Relaxed crystal structures

Mg (Pm-3n), relaxed in r2SCAN+rVV10:
{"group": "Pm-3n", "cell": {"a": 5.664}, "sites": [["Mg", "2a", 0, 0, 0], ["Mg", "6c", 0.25, 0, 0.5]]}

Mg (Fd-3m), relaxed in r2SCAN+rVV10:
{"group": "Fd-3m", "origin": 2, "cell": {"a": 8.22}, "sites": [["Mg", "8a", 0.125, 0.125, 0.125], ["Mg", "16d", 0.5, 0.5, 0.5]]}

Mg (Fd-3m), relaxed in PBEsol:
{"group": "Fd-3m", "origin": 2, "cell": {"a": 8.244}, "sites": [["Mg", "8a", 0.125, 0.125, 0.125], ["Mg", "16d", 0.5, 0.5, 0.5]]}

Mg (P-6m2), relaxed in r2SCAN+rVV10:
{"group": "P-6m2", "cell": {"a": 6.29, "c": 20.009}, "sites": [["Mg", "1a", 0, 0, 0], ["Mg", "2i", "2/3", "1/3", 0.0961], ["Mg", "6n", 0.1687, 0.8313, 0.1166], ["Mg", "2g", 0, 0, 0.2454], ["Mg", "6n", 0.5017, 0.4983, 0.2421], ["Mg", "2i", "2/3", "1/3", 0.3712], ["Mg", "6n", 0.167, 0.833, 0.372], ["Mg", "1b", 0, 0, 0.5], ["Mg", "3k", 0.5001, 0.4999, 0.5]]}

Mg (P2/m), relaxed in r2SCAN+rVV10:
{"group": "P2/m", "cell": {"a": 16.328, "b": 3.156, "c": 30.48, "beta": 89.17}, "sites": [["Mg", "2n", 0.9423, 0.5, 0.0415], ["Mg", "2m", 0.1159, 0, 0.038], ["Mg", "2m", 0.8968, 0, 0.1237], ["Mg", "2n", 0.0653, 0.5, 0.1215], ["Mg", "2m", 0.2344, 0, 0.1179], ["Mg", "2n", 0.4006, 0.5, 0.1171], ["Mg", "2m", 0.5667, 0, 0.1167], ["Mg", "2n", 0.7327, 0.5, 0.116], ["Mg", "2n", 0.9517, 0.5, 0.2062], ["Mg", "2m", 0.1197, 0, 0.2047], ["Mg", "2n", 0.2859, 0.5, 0.203], ["Mg", "2m", 0.4519, 0, 0.2031], ["Mg", "2n", 0.6175, 0.5, 0.2031], ["Mg", "2m", 0.7827, 0, 0.2042], ["Mg", "2m", 0.8934, 0, 0.2894], ["Mg", "2n", 0.0612, 0.5, 0.2891], ["Mg", "2m", 0.2283, 0, 0.2883], ["Mg", "2n", 0.3946, 0.5, 0.2882], ["Mg", "2m", 0.5606, 0, 0.2882], ["Mg", "2n", 0.7269, 0.5, 0.2886], ["Mg", "2n", 0.9473, 0.5, 0.3735], ["Mg", "2m", 0.1142, 0, 0.3733], ["Mg", "2n", 0.2808, 0.5, 0.373], ["Mg", "2m", 0.4472, 0, 0.373], ["Mg", "2n", 0.6137, 0.5, 0.373], ["Mg", "2m", 0.7803, 0, 0.3733], ["Mg", "2m", 0.8897, 0, 0.4578], ["Mg", "2n", 0.0567, 0.5, 0.4577], ["Mg", "2m", 0.2235, 0, 0.4576], ["Mg", "2n", 0.3902, 0.5, 0.4576], ["Mg", "2m", 0.5566, 0, 0.4576], ["Mg", "2n", 0.7231, 0.5, 0.4577]]}
